Relaxed structures from a DFT study of the fcc Cu(001) / Al-terminated CsCl-type RuAl(001) junction

They can include metastable forms and reference structures, such as a clean host or a free molecule. Learned potentials proposed many of the starting structures, and made any amorphous part.

The stack (Al40Cu89Ru30), relaxed in r2SCAN under constraints:
159
Lattice="9.2747 0 0 0 9.2747 0 0 0 35" pbc="T T F"
Cu 7.491 0.357 6.5
Cu 3.924 1.07 6.5
Cu 0.357 1.784 6.5
Cu 6.064 2.497 6.5
Cu 2.497 3.21 6.5
Cu 8.205 3.924 6.5
Cu 4.637 4.637 6.5
Cu 1.07 5.351 6.5
Cu 6.778 6.064 6.5
Cu 3.21 6.778 6.5
Cu 8.918 7.491 6.5
Cu 5.351 8.205 6.5
Cu 1.784 8.918 6.5
Cu 0 0 8.242
Cu 5.707 0.713 8.242
Cu 2.14 1.427 8.242
Cu 7.848 2.14 8.242
Cu 4.281 2.854 8.242
Cu 0.713 3.567 8.242
Cu 6.421 4.281 8.242
Cu 2.854 4.994 8.242
Cu 8.561 5.707 8.242
Cu 4.994 6.421 8.242
Cu 1.427 7.134 8.242
Cu 7.134 7.848 8.242
Cu 3.567 8.561 8.242
Cu 7.491 0.357 9.984
Cu 3.924 1.07 9.984
Cu 0.357 1.784 9.984
Cu 6.064 2.497 9.984
Cu 2.497 3.21 9.984
Cu 8.205 3.924 9.984
Cu 4.637 4.637 9.984
Cu 1.07 5.351 9.984
Cu 6.778 6.064 9.984
Cu 3.21 6.778 9.984
Cu 8.918 7.491 9.984
Cu 5.351 8.205 9.984
Cu 1.784 8.918 9.984
Cu 0.018 0.049 11.725
Cu 5.676 0.736 11.696
Cu 7.869 2.185 11.736
Cu 4.243 2.823 11.742
Cu 6.42 4.233 11.737
Cu 2.851 4.959 11.737
Cu 8.616 5.678 11.723
Cu 4.98 6.387 11.735
Cu 1.447 7.133 11.706
Cu 7.146 7.848 11.729
Cu 3.517 8.589 11.714
Cu 2.132 1.458 11.766
Cu 0.752 3.563 11.769
Cu 5.276 8.242 13.34
Cu 7.467 0.442 13.382
Cu 6.841 5.984 13.368
Cu 3.159 6.777 13.444
Cu 9.011 7.519 13.38
Cu 5.997 2.436 13.487
Cu 8.289 3.933 13.531
Cu 4.592 4.54 13.464
Cu 1.174 5.337 13.537
Cu 1.764 8.987 13.514
Cu 3.866 1.057 13.572
Cu 0.365 1.841 13.573
Cu 2.52 3.171 13.659
Cu 7.128 7.843 14.834
Cu 5.007 6.424 14.937
Cu 6.407 4.234 15.091
Cu 9.066 0.046 15.203
Cu 8.734 5.871 15.181
Cu 5.682 0.495 15.254
Cu 7.728 2.168 15.257
Cu 1.444 7.285 15.252
Cu 3.562 8.449 15.26
Cu 0.807 3.713 15.428
Cu 3.072 5.003 15.43
Cu 1.984 1.342 15.491
Cu 4.365 2.64 15.484
Cu 6.752 6.185 16.479
Cu 8.166 4.285 16.907
Cu 9.271 2.042 17.119
Cu 7.38 8.421 17.09
Cu 3.69 0.625 17.158
Cu 2.601 3.212 17.158
Cu 5.315 4.205 17.229
Cu 1.575 5.871 17.171
Cu 4.379 6.882 17.186
Cu 0.858 8.8 17.226
Cu 6.335 1.571 17.255
Al 9.032 6.916 18.585
Al 1.741 1.367 18.721
Al 4.454 2.357 18.739
Al 0.73 4.088 18.673
Al 3.486 5.068 18.707
Al 2.628 7.866 18.651
Al 5.398 8.806 18.66
Al 8.218 0.525 18.8
Al 7.235 3.216 18.831
Al 6.303 5.995 18.78
Ru 3.557 0.447 20.108
Ru 6.306 1.37 20.146
Ru 2.592 3.232 20.142
Ru 8.187 5.083 20.12
Ru 1.638 6.012 20.063
Ru 4.443 6.95 20.087
Ru 7.255 7.88 20.07
Ru 0.775 8.767 20.09
Ru 9.131 2.305 20.173
Ru 5.364 4.169 20.159
Al 3.509 5.106 21.646
Al 6.316 6.029 21.644
Al 9.097 6.948 21.641
Al 2.606 7.859 21.637
Al 5.393 8.778 21.647
Al 8.182 0.435 21.655
Al 1.695 1.35 21.658
Al 4.454 2.298 21.668
Al 7.24 3.231 21.67
Al 0.76 4.177 21.668
Ru 3.538 0.439 23.162
Ru 6.318 1.369 23.163
Ru 9.103 2.301 23.164
Ru 2.607 3.231 23.164
Ru 5.385 4.164 23.162
Ru 8.169 5.091 23.16
Ru 1.676 6.02 23.159
Ru 4.46 6.94 23.157
Ru 7.246 7.866 23.155
Ru 0.755 8.789 23.16
Al 8.173 0.447 24.673
Al 1.68 1.374 24.673
Al 4.463 2.302 24.673
Al 7.245 3.229 24.673
Al 0.753 4.157 24.673
Al 3.535 5.084 24.673
Al 6.318 6.012 24.673
Al 9.1 6.939 24.673
Al 2.608 7.867 24.673
Al 5.39 8.794 24.673
Ru 3.535 0.447 26.189
Ru 6.318 1.374 26.189
Ru 9.1 2.302 26.189
Ru 2.608 3.229 26.189
Ru 5.39 4.157 26.189
Ru 8.173 5.084 26.189
Ru 1.68 6.012 26.189
Ru 4.463 6.939 26.189
Ru 7.245 7.867 26.189
Ru 0.753 8.794 26.189
Al 8.173 0.447 27.704
Al 1.68 1.374 27.704
Al 4.463 2.302 27.704
Al 7.245 3.229 27.704
Al 0.753 4.157 27.704
Al 3.535 5.084 27.704
Al 6.318 6.012 27.704
Al 9.1 6.939 27.704
Al 2.608 7.867 27.704
Al 5.39 8.794 27.704

One of the parted halves (Cu91), relaxed in r2SCAN with the first 39 atoms held:
91
Lattice="9.2747 0 0 0 9.2747 0 0 0 35" pbc="T T F"
Cu 7.491 0.357 6.5
Cu 3.924 1.07 6.5
Cu 0.357 1.784 6.5
Cu 6.064 2.497 6.5
Cu 2.497 3.21 6.5
Cu 8.205 3.924 6.5
Cu 4.637 4.637 6.5
Cu 1.07 5.351 6.5
Cu 6.778 6.064 6.5
Cu 3.21 6.778 6.5
Cu 8.918 7.491 6.5
Cu 5.351 8.205 6.5
Cu 1.784 8.918 6.5
Cu 0 0 8.242
Cu 5.707 0.713 8.242
Cu 2.14 1.427 8.242
Cu 7.848 2.14 8.242
Cu 4.281 2.854 8.242
Cu 0.713 3.567 8.242
Cu 6.421 4.281 8.242
Cu 2.854 4.994 8.242
Cu 8.561 5.707 8.242
Cu 4.994 6.421 8.242
Cu 1.427 7.134 8.242
Cu 7.134 7.848 8.242
Cu 3.567 8.561 8.242
Cu 7.491 0.357 9.984
Cu 3.924 1.07 9.984
Cu 0.357 1.784 9.984
Cu 6.064 2.497 9.984
Cu 2.497 3.21 9.984
Cu 8.205 3.924 9.984
Cu 4.637 4.637 9.984
Cu 1.07 5.351 9.984
Cu 6.778 6.064 9.984
Cu 3.21 6.778 9.984
Cu 8.918 7.491 9.984
Cu 5.351 8.205 9.984
Cu 1.784 8.918 9.984
Cu 0 0 11.728
Cu 5.707 0.714 11.728
Cu 2.14 1.427 11.728
Cu 7.848 2.14 11.728
Cu 4.28 2.854 11.728
Cu 0.713 3.568 11.728
Cu 6.421 4.281 11.728
Cu 2.853 4.994 11.728
Cu 8.561 5.708 11.728
Cu 4.994 6.421 11.728
Cu 1.427 7.135 11.728
Cu 7.134 7.848 11.728
Cu 3.567 8.561 11.728
Cu 7.491 0.357 13.47
Cu 3.923 1.071 13.47
Cu 0.356 1.784 13.47
Cu 6.064 2.497 13.47
Cu 2.496 3.211 13.47
Cu 8.204 3.924 13.471
Cu 4.637 4.638 13.47
Cu 1.07 5.351 13.471
Cu 6.777 6.064 13.47
Cu 3.21 6.778 13.471
Cu 8.918 7.491 13.471
Cu 5.35 8.205 13.47
Cu 1.783 8.918 13.471
Cu -0.001 0 15.226
Cu 5.707 0.714 15.226
Cu 2.14 1.427 15.226
Cu 7.847 2.141 15.226
Cu 4.28 2.854 15.226
Cu 0.713 3.567 15.226
Cu 6.42 4.281 15.226
Cu 2.853 4.994 15.226
Cu 8.561 5.707 15.226
Cu 4.994 6.421 15.226
Cu 1.426 7.134 15.226
Cu 7.134 7.848 15.226
Cu 3.567 8.562 15.226
Cu 7.49 0.357 16.911
Cu 3.923 1.07 16.911
Cu 0.356 1.784 16.912
Cu 6.063 2.497 16.911
Cu 2.497 3.211 16.911
Cu 8.204 3.924 16.912
Cu 4.637 4.638 16.911
Cu 1.07 5.351 16.912
Cu 6.777 6.065 16.912
Cu 3.21 6.778 16.911
Cu 8.917 7.491 16.911
Cu 5.35 8.205 16.911
Cu 1.783 8.918 16.911

One of the parted halves (Al40Ru30), relaxed in r2SCAN with the first 30 atoms held:
70
Lattice="9.2747 0 0 0 9.2747 0 0 0 35" pbc="T T F"
Al 7.428 0.916 24.922
Al 0.935 1.843 24.922
Al 3.718 2.771 24.922
Al 6.5 3.698 24.922
Al 0.008 4.626 24.922
Al 2.79 5.553 24.922
Al 5.573 6.481 24.922
Al 8.355 7.408 24.922
Al 1.863 8.336 24.922
Al 4.645 9.263 24.922
Ru 2.79 0.916 26.437
Ru 5.573 1.843 26.437
Ru 8.355 2.771 26.437
Ru 1.863 3.698 26.437
Ru 4.645 4.626 26.437
Ru 7.428 5.553 26.437
Ru 0.935 6.481 26.437
Ru 3.718 7.408 26.437
Ru 6.5 8.336 26.437
Ru 0.008 9.263 26.437
Al 7.428 0.916 27.953
Al 0.935 1.843 27.953
Al 3.718 2.771 27.953
Al 6.5 3.698 27.953
Al 0.008 4.626 27.953
Al 2.79 5.553 27.953
Al 5.573 6.481 27.953
Al 8.355 7.408 27.953
Al 1.863 8.336 27.953
Al 4.645 9.263 27.953
Al 7.428 0.916 19.07
Al 0.935 1.843 19.07
Al 3.718 2.771 19.07
Al 6.5 3.698 19.07
Al 0.008 4.626 19.07
Al 2.79 5.553 19.07
Al 5.573 6.481 19.07
Al 8.355 7.408 19.07
Al 1.863 8.336 19.07
Al 4.645 9.263 19.07
Ru 2.79 0.916 20.341
Ru 5.573 1.843 20.341
Ru 8.355 2.771 20.341
Ru 1.863 3.698 20.341
Ru 4.645 4.626 20.341
Ru 7.428 5.553 20.341
Ru 0.935 6.481 20.341
Ru 3.718 7.408 20.341
Ru 6.5 8.336 20.341
Ru 0.008 9.263 20.341
Al 7.428 0.916 21.911
Al 0.935 1.843 21.911
Al 3.718 2.771 21.911
Al 6.5 3.698 21.911
Al 0.008 4.626 21.911
Al 2.79 5.553 21.911
Al 5.573 6.481 21.911
Al 8.355 7.408 21.911
Al 1.863 8.336 21.91
Al 4.645 9.263 21.911
Ru 2.79 0.916 23.41
Ru 5.573 1.843 23.41
Ru 8.355 2.771 23.41
Ru 1.863 3.698 23.41
Ru 4.645 4.626 23.41
Ru 7.428 5.553 23.41
Ru 0.935 6.481 23.41
Ru 3.718 7.408 23.41
Ru 6.5 8.336 23.41
Ru 0.008 9.263 23.41
